Relaxed surfaces of CaBePH (P3m1)

Miller indices refer to the conventional cell with roughly a = 3.7 Å, c = 4.5 Å. A slab's termination, or an adsorbate's site, needn't be the most stable one. Unless it was free, the lattice is the bulk crystal's, which may come from another functional.

A (0001) slab (4 Be, 4 Ca, 4 H and 4 P atoms), relaxed in r2SCAN with the first 8 atoms held:
16
Lattice="3.7672 0 0 -1.8836 3.2625 0 0 0 31.1815" pbc="T T F"
Be 0 2.175 11.918
P 1.884 1.087 12.362
Ca 0 0 14.386
H 0 2.175 14.856
Be 0 2.175 16.325
P 1.884 1.087 16.769
Ca 0 0 18.794
H 0 2.175 19.264
Be 0 2.175 7.66
P 1.884 1.087 7.879
Ca 0 0 9.918
H 0 2.175 10.459
Be 0 2.175 20.728
P 1.884 1.087 21.219
Ca 0 0 23.154
H 0 2.175 24.014

A (01-11) slab (12 Be, 12 Ca, 12 H and 12 P atoms), relaxed in r2SCAN with the first 24 atoms held:
48
Lattice="5.7982 0 0 2.4476 7.1257 0 0 0 30.7538" pbc="T T F"
Be 1.83 3.355 11.88
Be 3.054 6.918 11.88
Ca 4.93 2.29 12.16
Ca 6.154 5.853 12.16
P 2.167 1.247 12.49
P 3.391 4.81 12.49
H 5.287 0.176 12.755
H 6.511 3.738 12.755
Be 3.054 0.943 14.503
Be 4.277 4.506 14.503
Ca 1.579 3.441 14.782
Ca 2.803 7.004 14.782
P 4.615 2.398 15.113
P 5.839 5.961 15.113
H 1.937 1.326 15.377
H 3.16 4.889 15.377
Be 5.501 2.094 17.125
Be 6.725 5.656 17.125
Ca 2.803 1.029 17.405
Ca 4.027 4.592 17.405
P 1.264 3.549 17.735
P 2.488 7.112 17.735
H 4.384 2.477 17.999
H 5.608 6.04 17.999
H 7.546 5.375 7.816
H 4.006 2.589 8.646
H 5.266 6.16 8.676
Be 6.656 5.674 8.878
Be 5.252 2.185 9.257
Ca 3.474 4.777 9.374
Ca 2.385 1.162 9.591
P 5.381 0.196 9.935
P 6.581 3.66 9.935
Be 2.178 3.223 19.753
Be 3.413 6.806 19.762
Ca 5.267 2.147 20.046
Ca 6.509 5.758 20.06
P 2.506 1.128 20.329
P 3.708 4.704 20.403
H 5.651 0.054 20.621
H 6.863 3.615 20.603
Be 4.958 4.278 22.175
Be 3.467 0.772 22.491
Ca 1.972 3.232 22.652
Ca 3.157 6.942 22.686
P 4.988 2.304 22.901
P 6.253 5.767 22.923
H 2.327 1.159 23.314

A (01-12) slab (7 Be, 7 Ca, 7 H and 7 P atoms), relaxed in r2SCAN with the first 12 atoms held:
28
Lattice="3.7672 0 0 0 7.8742 0 0 0 27.195" pbc="T T F"
Be 1.884 7.419 11.162
P 0 0.695 11.403
Ca 0 5.433 12.161
H 1.884 6.597 12.38
Be 0 2.249 12.989
P 1.884 3.398 13.23
Ca 1.884 0.262 13.987
H 0 1.426 14.206
Be 1.884 4.952 14.815
P 0 6.102 15.056
Ca 0 2.965 15.813
H 1.884 4.129 16.033
H 1.884 0.676 7.289
Be 1.884 2.113 7.5
P 0 2.927 7.995
Ca 0 7.826 8.507
Be 0 4.71 9.298
P 1.884 5.884 9.539
Ca 1.884 2.789 10.396
H 0 3.946 10.592
Be 0 7.654 16.579
P 1.884 0.922 16.82
Ca 1.884 5.752 17.541
H 0 6.98 17.955
P 0 3.994 18.838
Ca 0 1.166 18.984
Be 1.884 3.283 19.422
H 1.884 1.936 20.046

A (01-13) slab (8 Be, 8 Ca, 8 H and 8 P atoms), relaxed in r2SCAN with the first 16 atoms held:
32
Lattice="3.7672 0 0 -1.8836 10.7341 0 0 0 24.4572" pbc="T T F"
P 0 1.171 10.249
Ca 0 5.968 10.189
H 1.884 7.153 10.207
Be 0 10.731 10.207
Be 0 2.972 11.547
Ca 1.884 8.943 11.529
H 0 10.128 11.547
P 1.884 4.145 11.589
Ca 1.884 1.184 12.869
H 0 2.368 12.887
Be 1.884 5.946 12.887
P 0 7.12 12.928
Ca 0 4.158 14.208
H 1.884 5.343 14.226
Be 0 8.921 14.226
P 1.884 10.095 14.268
H 1.884 1.142 7.238
Be 0 4.886 7.443
H 0 3.435 7.508
Ca 1.884 10.663 7.682
P 1.884 5.768 7.784
Ca 1.884 2.931 8.75
Be 1.884 7.709 8.832
P 0 8.901 8.88
Be 0 1.314 15.631
P 1.884 2.349 15.596
Ca 1.884 6.994 15.59
H 0 8.379 15.669
Ca 0 10.369 16.592
Be 1.884 4.249 16.706
P 0 5.273 16.869
H 0 0.546 16.995
